Relaxed structures from a DFT study of the aqueous cleavage of the W-O bond of WO2(OH)-OWO2OH (a cluster model of WO3) by NH2OH (by its O); 3 further explicit waters

They can include metastable forms and fragments. Learned potentials proposed many of the starting structures.

The reactants' complex (11 H, 1 N, 11 O and 2 W atoms, singlet), relaxed in B3LYP-D4 in a continuum of water:
25
pbc="F F F"
O 0.109 2.042 -0.393
W -0.859 1.621 0.991
O -0.72 2.993 2.043
O -2.707 1.848 0.618
O 0.064 0.352 2.088
W 1.714 -0.523 2.411
O 3.013 0.267 1.496
O 2.112 -0.486 4.118
O 1.59 -2.208 1.887
O 3.187 0.319 -1.095
N 1.877 0.196 -1.571
O 0.592 -2.08 -0.641
O -1.416 -0.402 0.055
O -3.637 0.242 -1.393
H -3.144 1.332 -0.105
H 3.123 0.281 -0.084
H 1.457 -0.734 -1.311
H 1.918 0.274 -2.595
H 1.258 0.955 -1.197
H 0.433 -2.91 -1.116
H 0.986 -2.313 0.235
H -0.71 -1.039 -0.229
H -2.121 -0.392 -0.628
H -3.647 0.604 -2.293
H -4.474 -0.239 -1.293

The products' complex (11 H, 1 N, 11 O and 2 W atoms, singlet), relaxed in B3LYP-D4 in a continuum of water:
25
pbc="F F F"
O -2.229 0.735 0.099
W -2.097 -0.845 0.871
O -1.497 -0.598 2.519
O -3.76 -1.765 0.874
O -0.931 -1.825 -0.019
W 1.795 1.871 -0.494
O 2.526 0.297 -0.789
O 1.313 1.949 1.208
O 2.979 3.115 -0.798
O 0.3 2.221 -1.708
N -0.745 1.374 -2.076
O 1.72 -1.769 0.914
O 1.039 -0.118 2.712
O 0.432 -1.076 -2.336
H -4.564 -1.333 1.21
H 2.104 -1.131 0.269
H -1.403 1.223 -1.258
H -0.356 0.424 -2.356
H -1.241 1.816 -2.861
H 1.38 -0.845 2.044
H 0.819 -1.943 0.561
H 0.036 -0.28 2.752
H 1.149 0.752 2.187
H -0.052 -1.454 -1.567
H 1.286 -0.795 -1.957

An intermediate (11 H, 1 N, 11 O and 2 W atoms, singlet), relaxed in B3LYP-D4 in a continuum of water:
25
pbc="F F F"
O 2.017 -1.626 0.841
W 2.447 0.066 0.934
O 3.944 0.172 0.06
O 3.169 0.583 2.634
O 1.337 1.141 -0.101
W -0.199 1.751 -1.166
O -0.458 3.277 -0.378
O 0.627 2.175 -2.64
O 0.112 -0.459 -1.963
O -1.259 0.663 0.413
N -2.292 -0.212 0.13
O -0.46 -2.337 -0.109
O 0.516 0.27 2.296
O -1.966 1.466 -1.96
H 2.55 0.62 3.382
H -0.353 -0.635 -2.795
H -0.27 0.335 1.681
H -3.018 -0.154 0.858
H -1.916 -1.183 0.081
H -2.702 0.057 -0.787
H 0.404 -2.219 0.35
H 0.355 -0.497 2.868
H -0.508 -3.271 -0.365
H -1.976 1.236 -2.902
H -0.101 -1.219 -1.363

An intermediate (11 H, 1 N, 11 O and 2 W atoms, singlet), relaxed in B3LYP-D4 in a continuum of water:
25
pbc="F F F"
O 1.84 -1.003 -2.091
W 0.874 0.431 -1.841
O 1.87 1.838 -1.635
O 0.335 0.651 -3.677
O 0.783 0.083 0.169
W 0.254 -1.65 1.425
O -0.499 -3.031 2.171
O 1.298 -1.035 2.672
O 1.492 -2.564 0.283
O -1.372 -0.477 1.785
N -1.608 0.791 1.265
O 0.842 2.195 1.809
O -1.117 0.435 -1.452
O -1.164 -2.069 -0.419
H -0.165 1.438 -3.949
H 1.776 -2.126 -0.547
H 0.977 0.882 0.723
H -0.906 1.473 1.622
H -1.554 0.775 0.211
H -2.549 1.081 1.561
H -0.773 -2.693 -1.051
H -1.695 0.635 -2.205
H 1.058 3.077 1.468
H -1.338 -1.24 -0.932
H 1.341 2.103 2.637

A reactant or product on its own (3 H, 1 N, 4 O and 1 W atoms, singlet), relaxed in B3LYP-D4 in a continuum of water:
9
pbc="F F F"
N -1.047 0.763 0.267
O -0.639 0.227 1.513
W 0.683 -0.547 0.284
O 2.214 -0.161 1.003
O 0.422 -2.257 0.409
O 1.028 -0.222 -1.567
H -0.973 1.788 0.261
H -1.994 0.45 0.02
H 0.305 -0.041 -2.189
